Relaxed structures: LaAgOSe

In LaAgOSe, one Ag atom in 8 was replaced by Ca or Cd. All runs used one cell of 32 atoms, in which the atoms and the lattice relaxed.

LaAgOSe (P4/nmm), relaxed in BEEF-vdW (VASP):
{"group": "P4/nmm", "origin": 2, "cell": {"a": 4.172, "c": 9.542}, "sites": [["Ag", "2a", 0.25, 0.75, 0], ["La", "2c", 0.25, 0.25, 0.3733], ["O", "2b", 0.25, 0.75, 0.5], ["Se", "2c", 0.25, 0.25, 0.8002]]}

LaAgOSe (P4/nmm), relaxed in r2SCAN+SOC (our DFT code):
{"group": "P4/nmm", "origin": 2, "cell": {"a": 4.128, "c": 9.419}, "sites": [["Ag", "2a", 0.25, 0.75, 0], ["La", "2c", 0.25, 0.25, 0.3718], ["O", "2b", 0.25, 0.75, 0.5], ["Se", "2c", 0.25, 0.25, 0.8036]]}

Ca substituting for Ag in LaAgOSe (P4/nmm), 1 in 8, relaxed in r2SCAN (our DFT code):
{"group": "I-4m2", "cell": {"a": 8.311, "c": 19.151}, "sites": [["Ag", "2b", 0, 0, 0.5], ["Ag", "4f", 0, 0.5, 0.5051], ["Ag", "8g", 0.2368, 0.2368, 0.5], ["Ca", "2a", 0, 0, 0], ["La", "8i", 0, 0.2499, 0.3128], ["La", "8i", 0, 0.2509, 0.8116], ["O", "2c", 0, 0.5, 0.25], ["O", "2d", 0, 0.5, 0.75], ["O", "4e", 0, 0, 0.2492], ["O", "8h", 0.2495, 0.2505, 0.25], ["Se", "8i", 0, 0.2489, 0.6017], ["Se", "8i", 0, 0.2523, 0.096]]}

Ca substituting for Ag in LaAgOSe (P4/nmm), 1 in 8, relaxed in PBEsol (our DFT code):
{"group": "I-4m2", "cell": {"a": 8.233, "c": 18.648}, "sites": [["Ag", "2b", 0, 0, 0.5], ["Ag", "4f", 0, 0.5, 0.5053], ["Ag", "8g", 0.2383, 0.2383, 0.5], ["Ca", "2a", 0, 0, 0], ["La", "8i", 0, 0.25, 0.3141], ["La", "8i", 0, 0.2509, 0.813], ["O", "2c", 0, 0.5, 0.25], ["O", "2d", 0, 0.5, 0.75], ["O", "4e", 0, 0, 0.2489], ["O", "8h", 0.2499, 0.2501, 0.25], ["Se", "8i", 0, 0.2474, 0.6014], ["Se", "8i", 0, 0.2546, 0.0963]]}

Ca substituting for Ag in LaAgOSe (P4/nmm), 1 in 8, relaxed in BEEF-vdW (VASP):
{"group": "I-4m2", "cell": {"a": 8.396, "c": 19.411}, "sites": [["Ag", "2b", 0, 0, 0.5], ["Ag", "4f", 0, 0.5, 0.5056], ["Ag", "8g", 0.2372, 0.2372, 0.5], ["Ca", "2a", 0, 0, 0], ["La", "8i", 0, 0.2501, 0.3123], ["La", "8i", 0, 0.2507, 0.8106], ["O", "2c", 0, 0.5, 0.25], ["O", "2d", 0, 0.5, 0.75], ["O", "4e", 0, 0, 0.2496], ["O", "8h", 0.2492, 0.2508, 0.25], ["Se", "8i", 0, 0.249, 0.6036], ["Se", "8i", 0, 0.2502, 0.0972]]}

Ca substituting for Ag in LaAgOSe (P4/nmm), 1 in 8, relaxed in r2SCAN+SOC (our DFT code):
{"group": "I-4m2", "cell": {"a": 8.309, "c": 19.147}, "sites": [["Ag", "2b", 0, 0, 0.5], ["Ag", "4f", 0, 0.5, 0.5051], ["Ag", "8g", 0.2368, 0.2368, 0.5], ["Ca", "2a", 0, 0, 0], ["La", "8i", 0, 0.2499, 0.3128], ["La", "8i", 0, 0.2509, 0.8116], ["O", "2c", 0, 0.5, 0.25], ["O", "2d", 0, 0.5, 0.75], ["O", "4e", 0, 0, 0.2492], ["O", "8h", 0.2495, 0.2505, 0.25], ["Se", "8i", 0, 0.2489, 0.6018], ["Se", "8i", 0, 0.2524, 0.096]]}

Cd substituting for Ag in LaAgOSe (P4/nmm), 1 in 8, relaxed in r2SCAN (our DFT code):
{"group": "I-4m2", "cell": {"a": 8.274, "c": 19.038}, "sites": [["Ag", "2b", 0, 0, 0.5], ["Ag", "4f", 0, 0.5, 0.501], ["Ag", "8g", 0.249, 0.249, 0.5], ["Cd", "2a", 0, 0, 0], ["La", "8i", 0, 0.2495, 0.3127], ["La", "8i", 0, 0.2509, 0.8136], ["O", "2c", 0, 0.5, 0.25], ["O", "2d", 0, 0.5, 0.75], ["O", "4e", 0, 0, 0.2486], ["O", "8h", 0.2489, 0.2511, 0.75], ["Se", "8i", 0, 0.2491, 0.598], ["Se", "8i", 0, 0.2585, 0.0999]]}

Cd substituting for Ag in LaAgOSe (P4/nmm), 1 in 8, relaxed in PBEsol (our DFT code):
{"group": "I-4m2", "cell": {"a": 8.2, "c": 18.517}, "sites": [["Ag", "2b", 0, 0, 0.5], ["Ag", "4f", 0, 0.5, 0.5018], ["Ag", "8g", 0.2489, 0.2489, 0.5], ["Cd", "2a", 0, 0, 0], ["La", "8i", 0, 0.2492, 0.314], ["La", "8i", 0, 0.2511, 0.8152], ["O", "2c", 0, 0.5, 0.25], ["O", "2d", 0, 0.5, 0.75], ["O", "4e", 0, 0, 0.2482], ["O", "8h", 0.2488, 0.2512, 0.75], ["Se", "8i", 0, 0.2486, 0.5984], ["Se", "8i", 0, 0.2594, 0.0998]]}

Cd substituting for Ag in LaAgOSe (P4/nmm), 1 in 8, relaxed in BEEF-vdW (VASP):
{"group": "I-4m2", "cell": {"a": 8.361, "c": 19.295}, "sites": [["Ag", "2b", 0, 0, 0.5], ["Ag", "4f", 0, 0.5, 0.5011], ["Ag", "8g", 0.2486, 0.2486, 0.5], ["Cd", "2a", 0, 0, 0], ["La", "8i", 0, 0.2496, 0.312], ["La", "8i", 0, 0.2509, 0.8128], ["O", "2c", 0, 0.5, 0.25], ["O", "2d", 0, 0.5, 0.75], ["O", "4e", 0, 0, 0.2486], ["O", "8h", 0.2488, 0.2512, 0.75], ["Se", "8i", 0, 0.2492, 0.5998], ["Se", "8i", 0, 0.2586, 0.1016]]}

Cd substituting for Ag in LaAgOSe (P4/nmm), 1 in 8, relaxed in r2SCAN+SOC (our DFT code):
{"group": "I-4m2", "cell": {"a": 8.273, "c": 19.036}, "sites": [["Ag", "2b", 0, 0, 0.5], ["Ag", "4f", 0, 0.5, 0.501], ["Ag", "8g", 0.2491, 0.2491, 0.5], ["Cd", "2a", 0, 0, 0], ["La", "8i", 0, 0.2495, 0.3127], ["La", "8i", 0, 0.2509, 0.8136], ["O", "2c", 0, 0.5, 0.25], ["O", "2d", 0, 0.5, 0.75], ["O", "4e", 0, 0, 0.2486], ["O", "8h", 0.2489, 0.2511, 0.75], ["Se", "8i", 0, 0.2491, 0.598], ["Se", "8i", 0, 0.2584, 0.0999]]}
